Relaxed structures from a DFT study of interstitial H near the interface of amorphous Al2O3 on amorphous InGaZn4O7

They can include metastable forms and reference structures, such as a clean host or a free molecule. Learned potentials proposed many of the starting structures, and made any amorphous part.

A periodic cell (Al52Ga11HIn11O155Zn44, net moment 1 μB), relaxed in r2SCAN:
274
Lattice="11 0 0 0 11 0 0 0 25.5228" pbc="T T T"
Al 3.621 1.352 0.036
Zn 3.565 4.389 0.052
Zn 0.551 1.329 0.205
O 5.512 3.885 0.163
O 8.561 7.754 0.17
Al 10.678 4.574 0.348
Zn 2.242 6.967 0.384
Zn 5.086 8.631 0.387
Ga 6.638 0.497 0.516
Zn 10.511 7.897 0.452
O 7.005 9.728 0.587
In 7.557 5.808 0.67
O 3.204 8.845 0.785
Zn 8.61 2.304 1.421
O 2.992 5.597 1.441
O 6.002 7.197 1.426
O 3.956 1.87 1.692
O 10.412 1.547 1.817
O 6.867 1.362 2.122
O 7.74 3.973 2.057
O 10.848 4.464 2.134
O 0.874 7.599 2.086
In 7.741 8.441 2.132
In 5.688 3.189 2.285
Zn 4.466 6.504 2.392
O 8.673 6.577 2.54
Zn 1.351 5.683 2.582
Zn 2.373 8.886 2.625
Zn 10.692 10.889 2.776
Ga 3.056 0.954 3.041
O 9.543 9.338 2.977
O 1.67 10.676 3.014
Zn 0.325 2.769 3.164
O 4.872 4.867 3.342
Zn 10.508 7.673 3.534
In 8.928 4.809 3.632
O 3.802 7.904 3.621
O 6.963 9.571 3.678
Zn 6.335 0.601 3.842
O 2.155 2.421 3.797
O 4.41 10.965 3.798
O 5.457 2.478 4.415
O 1.938 5.469 4.449
Zn 5.244 8.981 4.445
Ga 8.67 10.002 4.632
O 10.179 3.355 4.698
In 3.411 3.845 4.69
O 10.303 0.161 4.786
Zn 5.742 5.775 4.841
O 0.963 8.406 4.845
O 9.943 6.344 5.027
Zn 2.624 7.279 5.077
Zn 1.099 10.367 5.08
O 7.564 5.021 5.277
O 7.681 0.433 5.359
O 6.378 7.406 5.579
Zn 4.34 0.614 5.657
In 0.35 4.833 5.745
Zn 9.438 1.595 5.883
Ga 8.157 6.868 5.924
O 8.94 8.673 5.894
O 2.473 0.267 6.132
O 4.661 4.676 6.105
In 6.465 3.268 6.175
O 5.011 9.782 6.224
O 1.846 3.584 6.618
In 10.821 8.005 6.6
O 3.305 7.696 6.83
Zn 6.646 10.788 6.895
Zn 1.504 1.656 6.951
O 5.448 1.468 7.069
O 8.211 2.484 7.13
Zn 5.38 8.133 7.227
Zn 2.932 9.622 7.299
O 0.58 6.176 7.436
O 10.714 1.476 7.586
O 0.903 9.438 7.583
O 8.703 6.833 7.759
Zn 4.687 5.128 7.985
O 6.245 4.028 8.24
Zn 2.353 6.799 8.213
O 6.761 9.61 8.418
Zn 4.234 1.208 8.544
Zn 9.687 2.877 8.508
Ga 1.974 3.853 8.469
O 5.591 6.768 8.567
Zn 0.07 10.833 8.596
Zn 6.96 2.302 8.749
O 2.563 2.124 8.835
Zn 7.297 5.622 8.849
Zn 10.243 5.729 8.914
O 3.88 10.32 8.92
O 3.123 5.1 9.137
In 8.36 8.49 9.111
O 0.417 3.97 9.42
O 8.802 4.478 9.358
O 9.531 10.132 9.673
O 2.422 7.627 9.9
O 5.637 1.373 9.969
O 8.518 2.039 10.041
Zn 5.734 10.226 10.044
O 1.198 10.976 10.242
O 10.449 7.117 10.272
O 7.52 7.115 10.448
Zn 5.515 7.321 10.41
In 2.818 9.559 10.557
Ga 8.571 0.378 10.8
In 2.039 1.785 10.866
Ga 8.414 3.674 11.082
Ga 1.088 7.236 11.072
Zn 3.46 5.098 11.192
O 4.728 8.917 11.269
Ga 5.41 2.51 11.378
O 6.595 3.919 11.369
Zn 0.383 4.431 11.354
Zn 10.745 9.934 11.356
O 7.186 10.375 11.351
O 3.668 3.123 11.507
Zn 8.979 6.949 11.732
O 9.584 4.927 11.854
O 4.921 6.151 11.939
O 1.2 8.826 12.009
O 9.827 0.449 12.127
O 1.705 5.754 12.071
O 3.054 0.203 12.205
O 0.728 2.704 12.175
O 9.411 8.665 12.636
H 2.251 10.896 12.67
Zn 6.468 5.338 12.769
O 8.44 2.606 12.86
Zn 4.724 7.856 12.977
Zn 7.739 9.576 13.011
O 5.597 1.604 13.115
Ga 10.189 1.989 13.124
Al 4.161 0.571 13.608
O 8.005 6.236 13.616
Zn 0.026 8.59 13.673
Zn 9.66 5.261 13.794
O 3.007 7.529 13.878
Al 1.991 6.068 14.012
Ga 7.116 2.432 14.106
Zn 1.592 2.697 14.149
Zn 4.324 3.306 14.103
O 6.346 8.319 14.109
O 2.728 4.428 14.227
O 0.199 6.676 14.2
O 0.275 1.203 14.341
O 6.186 4.077 14.328
O 10.494 3.689 14.402
O 4.246 9.972 14.393
O 3.235 1.698 14.466
O 7.216 10.641 14.599
O 1.276 9.634 14.804
Al 7.583 7.309 14.978
Al 2.875 8.889 14.973
Al 5.822 9.742 15.273
Al 0.386 10.998 15.538
O 7.801 1.9 15.753
O 9.075 7.816 15.836
O 9.725 10.424 15.93
Al 8.14 0.194 15.967
O 4.335 5.715 16.008
O 1.783 6.004 15.955
Al 0.15 6.727 16.03
Al 10.748 3.774 16.119
Al 5.89 4.783 16.074
O 4.62 3.284 16.189
Al 2.938 4.467 16.15
O 6.82 6.379 16.24
O 1.484 3.265 16.256
O 5.345 0.168 16.557
O 10.091 5.416 16.578
O 3.194 8.396 16.617
O 6.417 8.908 16.715
O 0.905 0.542 17.044
O 7.395 4.154 16.986
Al 9.739 8.977 16.966
Al 4.841 1.794 17.107
O 0.342 8.205 17.052
O 9.847 2.854 17.249
Al 3.53 6.505 17.43
Al 1.621 2.001 17.525
Al 7.957 2.527 17.534
Al 8.543 5.369 17.545
O 7.755 0.041 17.717
Al 6.433 7.465 17.813
O 3.288 1.537 17.935
O 3.052 4.744 17.931
Al 1.919 8.648 17.854
Al 6.098 10.265 17.994
O 6.171 2.328 18.21
O 5.039 6.549 18.446
O 7.793 6.608 18.576
O 2.425 7.193 18.64
O 9.478 9.435 18.663
O 2.221 10.048 18.836
O 1.095 2.938 18.922
O 8.779 1.913 19.115
Al 10.198 3.074 19.11
O 9.178 4.58 19.093
O 5.976 8.826 19.079
Al 8.948 0.151 19.249
O 5.095 0.142 19.335
Al 3.335 0.352 19.257
Al 2.506 4.187 19.489
Al 5.746 3.094 19.724
O 3.943 3.105 20.097
O 6.461 4.688 20.055
O 1.131 5.295 20.073
Al 5.196 5.924 20.094
O 0.73 8.417 20.129
Al 10.001 8.505 20.062
Al 8.192 5.622 20.16
O 10.675 0.259 20.259
Al 2.023 6.958 20.345
Al 1.182 10.149 20.425
O 9.35 6.989 20.472
O 3.569 5.578 20.639
Al 5.036 8.642 20.575
O 7.753 10.801 20.553
O 2.447 0.426 20.794
Al 6.108 0.347 20.888
O 10.531 3.033 20.945
O 3.305 8.336 20.982
O 5.905 2.073 21.154
O 5.857 7.158 21.192
Al 0.567 4.365 21.431
O 9.521 9.189 21.641
Al 10.741 1.433 21.674
O 5.292 9.98 21.667
Al 4.251 2.633 21.848
O 2.187 3.759 22.043
O 8.369 5.549 22.028
O 1.828 6.642 22.146
Al 9.03 7.298 22.195
Al 8.404 10.48 22.228
O 0.948 10.068 22.36
O 9.229 1.127 22.52
Al 3.284 5.335 22.517
Al 2.348 0.319 22.59
O 3.961 1.146 22.771
O 4.714 4.087 22.808
Al 2.971 8.07 22.759
O 1.064 1.616 22.935
O 6.832 0.322 22.982
O 10.782 4.815 22.967
O 7.631 7.944 23.005
Al 5.975 7.219 23.09
O 4.21 6.829 23.162
Al 8.949 4.58 23.346
O 10.436 7.495 23.279
O 7.548 3.377 23.392
Al 10.616 9.31 23.386
Al 5.065 10.557 23.394
O 3.254 9.843 23.491
Al 7.894 1.659 23.552
Al 0.817 6.356 23.669
Al 1.643 3.264 23.777
O 8.963 9.95 23.896
Al 6.035 4.216 24.002
O 2.275 5.089 24.09
O 5.753 8.866 24.1
O 6.538 5.878 24.205
O 1.938 7.863 24.236
Al 7.702 8.888 24.563
O 3.028 2.739 24.748
Al 2.118 9.569 25.02
O 5.047 0.409 25.082
O 0.396 3.158 25.105
O 9.07 4.727 25.126
O 0.295 9.538 25.095
O 8.007 1.471 25.276
O 0.338 6.143 25.432
O 2.175 0.324 25.494

A periodic cell (Al52Ga11HIn11O155Zn44, charge -1), relaxed in r2SCAN:
274
Lattice="11 0 0 0 11 0 0 0 25.5228" pbc="T T T"
Al 3.608 1.35 0.039
Zn 3.545 4.382 0.07
Zn 0.544 1.332 0.246
O 5.493 3.876 0.16
O 8.553 7.748 0.169
Al 10.667 4.567 0.354
Zn 2.204 6.99 0.436
Zn 5.072 8.626 0.407
Ga 6.62 0.489 0.527
Zn 10.494 7.889 0.491
O 6.992 9.72 0.591
In 7.544 5.792 0.693
O 3.19 8.857 0.797
Zn 8.599 2.286 1.447
O 2.979 5.594 1.446
O 5.987 7.192 1.426
O 3.939 1.862 1.691
O 10.4 1.532 1.831
O 6.851 1.356 2.125
O 7.723 3.958 2.06
O 10.845 4.454 2.134
O 0.875 7.59 2.084
In 7.738 8.431 2.147
In 5.669 3.18 2.305
Zn 4.457 6.495 2.409
O 8.646 6.552 2.522
Zn 1.347 5.66 2.616
Zn 2.368 8.892 2.671
Zn 10.718 10.883 2.822
O 9.547 9.327 2.982
O 1.676 10.678 3.015
Ga 3.053 0.951 3.065
Zn 0.323 2.76 3.183
O 4.863 4.859 3.354
In 8.928 4.798 3.637
Zn 10.529 7.681 3.558
O 3.804 7.899 3.633
O 6.97 9.572 3.684
Zn 6.349 0.591 3.849
O 2.156 2.429 3.799
O 4.425 10.955 3.785
O 5.44 2.462 4.439
O 1.932 5.471 4.476
Zn 5.237 8.996 4.452
Ga 8.677 10.006 4.644
O 10.174 3.344 4.706
In 3.401 3.845 4.733
O 10.31 0.153 4.806
Zn 5.744 5.782 4.844
O 0.981 8.408 4.837
O 9.938 6.351 5.017
Zn 2.629 7.274 5.104
Zn 1.083 10.364 5.22
O 7.563 5.021 5.276
O 7.693 0.446 5.361
Zn 4.384 0.667 5.641
O 6.386 7.416 5.576
In 0.343 4.827 5.789
Zn 9.458 1.617 5.88
Ga 8.166 6.872 5.915
O 8.939 8.684 5.915
O 2.53 0.324 6.131
O 4.681 4.689 6.119
In 6.479 3.279 6.184
O 5.032 9.81 6.228
O 1.902 3.605 6.65
In 10.83 8.02 6.603
O 3.324 7.729 6.845
Zn 6.665 10.808 6.909
Zn 1.541 1.685 6.967
O 5.48 1.486 7.09
O 8.234 2.497 7.143
Zn 5.393 8.149 7.223
Zn 2.984 9.667 7.312
O 0.899 9.568 7.438
O 0.614 6.227 7.454
O 10.748 1.507 7.585
O 8.713 6.826 7.754
Zn 4.708 5.14 7.995
Zn 2.387 6.839 8.243
O 6.268 4.041 8.253
O 6.775 9.642 8.444
Zn 9.723 2.911 8.495
Ga 2.019 3.863 8.506
Zn 4.262 1.206 8.557
O 5.62 6.782 8.562
Zn 0.097 10.867 8.608
Zn 6.995 2.306 8.745
Zn 7.322 5.633 8.821
O 2.617 2.156 8.918
Zn 10.273 5.754 8.903
O 3.898 10.329 8.94
In 8.37 8.5 9.081
O 3.149 5.141 9.17
O 0.439 4.008 9.414
O 8.829 4.506 9.364
O 9.55 10.134 9.696
O 2.427 7.726 9.909
O 5.695 1.403 9.961
O 8.585 2.055 10.058
Zn 5.738 10.254 10.075
O 10.481 7.098 10.313
O 1.181 10.982 10.265
Zn 5.563 7.317 10.406
O 7.562 7.124 10.45
In 2.874 9.637 10.663
Ga 8.601 0.389 10.808
In 2.168 1.727 10.948
Ga 8.429 3.699 11.053
Ga 1.129 7.26 11.079
Zn 3.515 5.13 11.19
Zn 0.445 4.435 11.318
O 4.797 8.881 11.275
Zn 10.781 9.938 11.338
Ga 5.439 2.485 11.396
O 6.622 3.914 11.374
O 7.192 10.443 11.393
O 3.746 3.211 11.64
Zn 9.008 6.943 11.73
O 3.417 0.316 11.881
O 9.643 4.875 11.886
O 4.967 6.159 11.963
O 1.74 5.771 12.091
O 1.191 8.819 12.073
O 9.856 0.463 12.164
O 0.766 2.695 12.21
O 9.394 8.656 12.675
Zn 6.501 5.319 12.769
O 8.419 2.622 12.893
Zn 4.744 7.859 12.967
Zn 7.723 9.574 13.008
Ga 10.163 2.064 13.061
O 5.609 1.63 13.173
Al 4.096 0.551 13.454
H 0.796 0.476 13.565
O 8.044 6.203 13.638
Zn 0.013 8.537 13.673
Zn 9.699 5.212 13.804
O 3.03 7.544 13.898
Zn 4.31 3.274 13.969
Al 2.026 6.091 14.007
Ga 7.094 2.417 14.132
Zn 1.614 2.834 14.086
O 6.347 8.31 14.124
O 0.337 1.005 14.236
O 0.222 6.625 14.239
O 3.136 1.676 14.32
O 6.188 4.081 14.338
O 2.759 4.471 14.253
O 10.514 3.557 14.427
O 4.225 9.998 14.372
O 7.216 10.626 14.62
O 1.248 9.596 14.863
Al 7.59 7.299 14.967
Al 2.884 8.911 14.973
Al 5.795 9.753 15.263
Al 0.37 10.908 15.642
O 7.804 1.885 15.78
O 9.053 7.819 15.852
Al 8.103 0.175 16
Al 5.897 4.771 16.047
O 4.364 5.709 16.028
O 1.835 6.027 16.011
O 9.705 10.42 15.982
O 4.579 3.248 16.138
Al 10.754 3.766 16.148
Al 2.994 4.44 16.149
Al 0.193 6.71 16.063
O 1.492 3.27 16.24
O 6.86 6.362 16.255
O 5.331 0.167 16.566
O 10.085 5.407 16.551
O 3.184 8.418 16.626
O 6.359 8.902 16.719
O 7.383 4.142 16.978
Al 9.704 8.947 16.998
O 0.86 0.621 17.058
Al 4.829 1.792 17.097
O 0.324 8.2 17.08
O 9.847 2.843 17.258
Al 3.502 6.491 17.419
Al 1.634 2.044 17.542
Al 7.947 2.531 17.542
Al 8.498 5.399 17.51
O 7.728 0.013 17.744
Al 6.406 7.468 17.818
O 3.281 1.532 17.937
O 3.065 4.715 17.939
Al 1.915 8.641 17.87
Al 6.064 10.255 18.003
O 6.151 2.332 18.202
O 5.015 6.556 18.448
O 7.775 6.622 18.584
O 2.413 7.183 18.645
O 9.464 9.429 18.684
O 2.186 10.065 18.824
O 1.083 2.963 18.93
O 8.759 1.912 19.114
Al 10.179 3.081 19.113
O 9.156 4.587 19.062
O 5.964 8.822 19.092
O 5.077 0.137 19.35
Al 8.925 0.147 19.264
Al 3.32 0.35 19.267
Al 2.509 4.203 19.516
Al 5.731 3.087 19.723
O 6.448 4.683 20.042
O 3.932 3.092 20.103
O 1.114 5.306 20.076
Al 5.184 5.92 20.091
O 0.724 8.422 20.131
Al 9.994 8.498 20.077
Al 8.184 5.62 20.153
O 10.656 0.267 20.261
Al 2.012 6.961 20.355
Al 1.159 10.156 20.436
O 9.352 6.977 20.474
O 3.555 5.567 20.634
Al 5.027 8.63 20.586
O 7.738 10.797 20.564
O 2.433 0.415 20.8
Al 6.095 0.341 20.912
O 10.508 3.04 20.941
O 3.295 8.328 20.983
O 5.901 2.072 21.154
O 5.848 7.145 21.193
Al 0.548 4.372 21.433
O 9.505 9.185 21.642
Al 10.723 1.44 21.68
O 5.281 9.965 21.676
Al 4.248 2.626 21.854
O 2.17 3.763 22.03
O 8.354 5.541 22.02
O 1.82 6.641 22.151
Al 9.019 7.288 22.2
Al 8.393 10.475 22.238
O 0.925 10.071 22.365
O 9.213 1.127 22.524
Al 3.271 5.326 22.524
Al 2.332 0.316 22.604
O 3.953 1.135 22.762
O 4.704 4.084 22.802
Al 2.963 8.061 22.77
O 1.054 1.624 22.918
O 6.817 0.32 22.976
O 10.762 4.816 22.965
O 7.621 7.941 23.005
Al 5.967 7.21 23.1
O 4.203 6.818 23.155
O 10.431 7.491 23.271
O 7.531 3.371 23.39
Al 8.928 4.58 23.353
Al 10.605 9.302 23.404
Al 5.051 10.539 23.406
O 3.241 9.832 23.486
Al 7.878 1.655 23.562
Al 0.811 6.353 23.684
Al 1.633 3.261 23.779
O 8.949 9.944 23.9
Al 6.019 4.21 24.01
O 2.258 5.078 24.085
O 5.738 8.854 24.106
O 6.535 5.868 24.2
O 1.936 7.85 24.248
Al 7.691 8.879 24.576
O 3.028 2.736 24.734
Al 2.105 9.562 25.03
O 5.032 0.401 25.079
O 0.389 3.153 25.104
O 9.058 4.72 25.126
O 0.285 9.519 25.101
O 7.988 1.464 25.281
O 2.157 0.33 25.447
O 0.321 6.138 25.433

A periodic cell (Al52Ga11HIn11O155Zn44, charge -1), relaxed in r2SCAN:
274
Lattice="11 0 0 0 11 0 0 0 25.5228" pbc="T T T"
Al 3.613 1.35 0.031
Zn 3.553 4.386 0.065
Zn 0.544 1.331 0.221
O 5.499 3.881 0.161
O 8.554 7.75 0.169
Al 10.666 4.571 0.353
Zn 2.214 6.979 0.416
Zn 5.074 8.626 0.398
Ga 6.624 0.489 0.525
Zn 10.496 7.892 0.482
O 6.996 9.72 0.592
In 7.54 5.793 0.685
O 3.192 8.853 0.79
Zn 8.598 2.291 1.438
O 2.981 5.595 1.445
O 5.982 7.194 1.423
O 3.946 1.862 1.685
O 10.4 1.533 1.814
O 6.853 1.351 2.127
O 7.721 3.954 2.057
O 10.842 4.455 2.133
O 0.873 7.592 2.09
In 7.733 8.427 2.145
In 5.672 3.179 2.303
Zn 4.459 6.492 2.408
O 8.63 6.546 2.518
Zn 1.345 5.663 2.604
Zn 2.377 8.884 2.645
Zn 10.687 10.88 2.785
Ga 3.054 0.952 3.047
O 9.543 9.317 2.984
O 1.667 10.674 3.003
Zn 0.315 2.759 3.173
O 4.862 4.856 3.356
In 8.916 4.797 3.634
Zn 10.533 7.679 3.564
O 3.801 7.899 3.629
O 6.967 9.566 3.688
Zn 6.342 0.588 3.849
O 2.149 2.418 3.791
O 4.412 10.952 3.785
O 5.439 2.456 4.437
O 1.926 5.47 4.467
Zn 5.238 8.987 4.452
Ga 8.677 9.996 4.648
O 10.162 3.338 4.697
In 3.393 3.841 4.724
O 10.307 0.152 4.789
Zn 5.74 5.778 4.85
O 0.979 8.418 4.856
O 9.93 6.351 5.009
Zn 2.628 7.267 5.094
Zn 1.114 10.383 5.084
O 7.558 5.017 5.282
O 7.688 0.433 5.364
Zn 4.359 0.653 5.642
O 6.386 7.413 5.58
In 0.328 4.827 5.768
Zn 9.444 1.609 5.876
Ga 8.168 6.867 5.924
O 8.947 8.682 5.927
O 2.494 0.288 6.12
O 4.671 4.679 6.118
In 6.469 3.275 6.186
O 5.008 9.798 6.229
O 1.868 3.589 6.623
In 10.842 8.035 6.622
O 3.325 7.699 6.839
Zn 6.651 10.796 6.903
Zn 1.511 1.664 6.951
O 5.466 1.474 7.088
O 8.216 2.485 7.141
Zn 5.392 8.134 7.226
Zn 2.971 9.641 7.28
O 0.588 6.198 7.448
O 10.722 1.481 7.589
O 0.943 9.461 7.599
O 8.69 6.81 7.763
Zn 4.692 5.132 7.996
Zn 2.363 6.809 8.222
O 6.247 4.027 8.263
O 6.764 9.616 8.427
Zn 4.239 1.219 8.548
Zn 9.693 2.89 8.503
Ga 1.981 3.861 8.475
O 5.594 6.773 8.577
Zn 0.079 10.843 8.602
Zn 6.966 2.294 8.752
Zn 7.3 5.623 8.848
O 2.575 2.135 8.857
Zn 10.25 5.734 8.91
O 3.896 10.33 8.926
In 8.369 8.489 9.087
O 3.131 5.103 9.158
O 0.427 3.972 9.437
O 8.81 4.485 9.373
O 9.537 10.133 9.686
O 2.439 7.626 9.919
O 5.639 1.38 9.983
O 8.529 2.043 10.054
Zn 5.741 10.232 10.051
O 10.462 7.115 10.283
O 1.2 10.984 10.261
Zn 5.525 7.332 10.416
O 7.526 7.134 10.456
In 2.822 9.568 10.547
Ga 8.576 0.379 10.805
In 2.043 1.799 10.878
Ga 8.422 3.681 11.085
Ga 1.099 7.237 11.082
Zn 3.467 5.109 11.193
O 4.729 8.925 11.28
Ga 5.418 2.514 11.387
O 6.605 3.921 11.391
Zn 0.388 4.438 11.361
Zn 10.75 9.933 11.356
O 7.18 10.4 11.374
O 3.682 3.136 11.566
Zn 8.987 6.955 11.725
O 9.588 4.934 11.87
O 4.927 6.159 11.951
O 1.203 8.829 12.024
O 9.825 0.44 12.146
O 1.71 5.761 12.097
O 3.058 0.207 12.213
O 0.727 2.708 12.196
O 9.41 8.659 12.659
H 2.254 10.885 12.665
Zn 6.476 5.346 12.773
O 8.445 2.612 12.881
Zn 4.719 7.864 12.976
Zn 7.742 9.579 13.015
O 5.598 1.606 13.135
Ga 10.187 1.984 13.128
Al 4.155 0.58 13.617
O 8.003 6.237 13.637
Zn 0.031 8.591 13.679
Zn 9.663 5.273 13.803
O 3.011 7.536 13.898
Al 1.996 6.075 14.024
Ga 7.112 2.436 14.115
Zn 4.312 3.316 14.065
O 6.337 8.321 14.121
Zn 1.582 2.707 14.156
O 0.211 6.683 14.234
O 6.179 4.08 14.335
O 2.721 4.435 14.251
O 0.257 1.22 14.371
O 10.503 3.71 14.42
O 4.241 9.982 14.406
O 3.227 1.706 14.477
O 7.217 10.636 14.614
O 1.274 9.644 14.817
Al 7.574 7.314 14.988
Al 2.873 8.9 14.984
Al 5.817 9.743 15.278
Al 0.381 0.004 15.553
O 7.794 1.9 15.768
O 9.048 7.828 15.86
O 9.723 10.431 15.948
Al 8.136 0.195 15.979
O 4.337 5.715 16.02
O 1.805 6.015 15.992
Al 10.749 3.783 16.133
Al 5.886 4.783 16.073
Al 0.171 6.724 16.057
O 4.612 3.285 16.19
Al 2.952 4.453 16.162
O 1.483 3.269 16.275
O 6.818 6.38 16.254
O 5.339 0.173 16.567
O 10.096 5.427 16.604
O 3.188 8.408 16.629
O 6.387 8.907 16.726
O 7.392 4.158 16.988
Al 9.732 8.98 16.975
O 0.902 0.542 17.061
Al 4.833 1.798 17.109
O 0.337 8.213 17.064
O 9.844 2.86 17.258
Al 3.506 6.503 17.427
Al 1.616 2.003 17.538
Al 7.952 2.535 17.539
Al 8.531 5.382 17.548
O 7.746 0.03 17.727
Al 6.415 7.466 17.82
O 3.284 1.538 17.945
O 3.055 4.736 17.946
Al 1.914 8.656 17.864
Al 6.085 10.265 18.002
O 6.165 2.332 18.213
O 5.018 6.56 18.453
O 7.775 6.609 18.589
O 2.407 7.193 18.644
O 9.474 9.435 18.674
O 1.087 2.937 18.937
O 2.217 10.051 18.851
O 8.771 1.911 19.115
Al 10.188 3.077 19.116
O 9.162 4.581 19.098
O 5.971 8.829 19.091
O 5.089 0.144 19.348
Al 8.938 0.149 19.255
Al 3.329 0.357 19.272
Al 2.5 4.187 19.505
Al 5.736 3.09 19.729
O 3.934 3.096 20.106
O 6.446 4.686 20.057
O 1.117 5.297 20.076
Al 5.182 5.922 20.095
O 0.723 8.42 20.139
Al 9.995 8.504 20.07
Al 8.179 5.623 20.166
O 10.667 0.262 20.266
Al 2.012 6.958 20.351
Al 1.173 10.152 20.438
O 9.346 6.986 20.475
O 3.556 5.571 20.641
Al 5.028 8.636 20.581
O 7.747 10.8 20.559
O 2.439 0.425 20.807
Al 6.103 0.344 20.905
O 10.515 3.036 20.95
O 3.298 8.329 20.986
O 5.901 2.072 21.16
O 5.848 7.151 21.194
Al 0.552 4.37 21.435
O 9.511 9.188 21.644
Al 10.73 1.436 21.681
O 5.284 9.972 21.672
Al 4.248 2.627 21.856
O 2.172 3.762 22.039
O 8.356 5.549 22.029
O 1.819 6.641 22.15
Al 9.021 7.297 22.2
Al 8.398 10.478 22.235
O 0.935 10.07 22.37
O 9.219 1.127 22.526
Al 3.272 5.33 22.522
Al 2.337 0.319 22.606
O 3.955 1.141 22.774
O 4.704 4.085 22.807
Al 2.964 8.063 22.766
O 1.056 1.621 22.931
O 6.822 0.32 22.976
O 10.766 4.819 22.967
O 7.622 7.946 23.005
Al 5.968 7.214 23.096
O 4.203 6.822 23.161
O 10.43 7.494 23.277
O 7.535 3.374 23.39
Al 8.934 4.581 23.352
Al 10.608 9.306 23.401
Al 5.055 10.544 23.402
O 3.246 9.834 23.488
Al 7.882 1.657 23.558
Al 0.81 6.355 23.679
Al 1.635 3.265 23.78
O 8.953 9.947 23.901
Al 6.023 4.213 24.006
O 2.262 5.085 24.089
O 5.742 8.859 24.104
O 6.534 5.873 24.201
O 1.933 7.855 24.243
Al 7.694 8.883 24.573
O 3.025 2.74 24.741
Al 2.107 9.564 25.024
O 5.037 0.401 25.08
O 0.388 3.157 25.103
O 9.059 4.722 25.126
O 0.286 9.526 25.103
O 7.988 1.466 25.278
O 0.324 6.141 25.434
O 2.163 0.329 25.456
